Relaxed structures: Si0.46875Ge0.53125/Si0.5625Ge0.4375 on Si(001)

Each layer is strained to the substrate's lattice, and an alloy is one quasirandom cell.

A superlattice of the two layers (Ge47Si49), relaxed in r2SCAN:
96
Lattice="7.682 0 0 0 7.682 0 0 0 33.6084" pbc="T T T"
Ge 3.867 0.024 0.71
Ge 7.652 0 0.706
Ge 0.014 3.844 0.685
Ge 3.825 3.821 0.689
Ge 1.921 0.001 2.128
Si 5.757 0.021 2.138
Si 1.922 3.84 2.097
Ge 5.758 3.823 2.141
Si 5.743 1.893 3.53
Ge 1.939 1.958 3.532
Ge 1.944 5.723 3.538
Ge 5.738 5.794 3.547
Si 3.865 1.921 4.924
Ge 7.655 1.922 4.946
Ge 0.002 5.76 4.984
Si 3.84 5.759 4.967
Si 3.816 0.013 6.295
Si 3.873 3.827 6.297
Si 0.026 0.013 6.358
Si 7.651 3.828 6.36
Si 1.938 0.031 7.701
Ge 5.746 0.025 7.705
Ge 1.937 3.81 7.699
Si 5.745 3.813 7.703
Si 1.951 1.894 9.107
Si 5.732 1.949 9.106
Ge 5.731 5.727 9.107
Ge 1.952 5.791 9.109
Ge 0 1.924 10.478
Si 3.842 1.924 10.479
Si 3.846 5.758 10.529
Ge 7.678 5.759 10.534
Ge 3.88 0.013 11.894
Ge 3.812 3.828 11.908
Ge 7.642 0.017 11.96
Ge 0.03 3.825 11.973
Ge 1.94 0.005 13.33
Si 5.739 0.034 13.37
Si 1.942 3.833 13.367
Ge 5.742 3.806 13.376
Ge 1.96 1.931 14.777
Si 5.725 1.89 14.783
Ge 1.956 5.747 14.768
Ge 5.728 5.793 14.764
Si 3.864 1.893 16.195
Ge 7.66 1.889 16.167
Si 3.846 5.787 16.2
Ge 7.679 5.789 16.188
Si 7.681 0.005 17.605
Ge 0.01 3.833 17.601
Ge 3.834 3.841 17.572
Si 3.845 7.68 17.577
Si 1.925 7.666 18.936
Si 5.759 0.004 18.955
Ge 5.758 3.834 19.043
Si 1.926 3.855 18.986
Si 1.903 5.776 20.323
Ge 1.927 1.905 20.354
Si 5.757 1.867 20.387
Si 5.78 5.811 20.356
Si 7.668 1.881 21.741
Si 0.005 5.8 21.708
Ge 3.837 5.802 21.726
Si 3.857 1.88 21.753
Ge 3.851 3.818 23.123
Ge 7.674 3.848 23.085
Si 0.022 7.673 23.115
Si 3.82 0.02 23.152
Ge 5.77 0.003 24.523
Si 1.912 7.664 24.496
Ge 5.772 3.837 24.583
Ge 1.911 3.858 24.552
Ge 1.888 1.871 25.937
Si 1.919 5.807 25.909
Si 5.762 5.78 25.936
Si 5.789 1.901 25.964
Si 7.664 1.882 27.349
Ge 0.003 5.806 27.318
Ge 3.836 5.806 27.32
Ge 3.858 1.881 27.353
Ge 0.025 3.822 28.715
Ge 3.813 3.853 28.75
Si 7.672 0.021 28.758
Si 3.848 7.674 28.789
Si 5.771 0.003 30.143
Si 1.909 7.666 30.107
Ge 5.772 3.84 30.162
Si 1.906 3.861 30.152
Ge 1.916 1.909 31.52
Si 5.764 1.896 31.538
Si 1.884 5.777 31.497
Si 5.795 5.788 31.517
Si 3.861 1.913 32.895
Si 7.66 1.913 32.908
Ge 3.84 5.772 32.867
Si 7.68 5.773 32.894
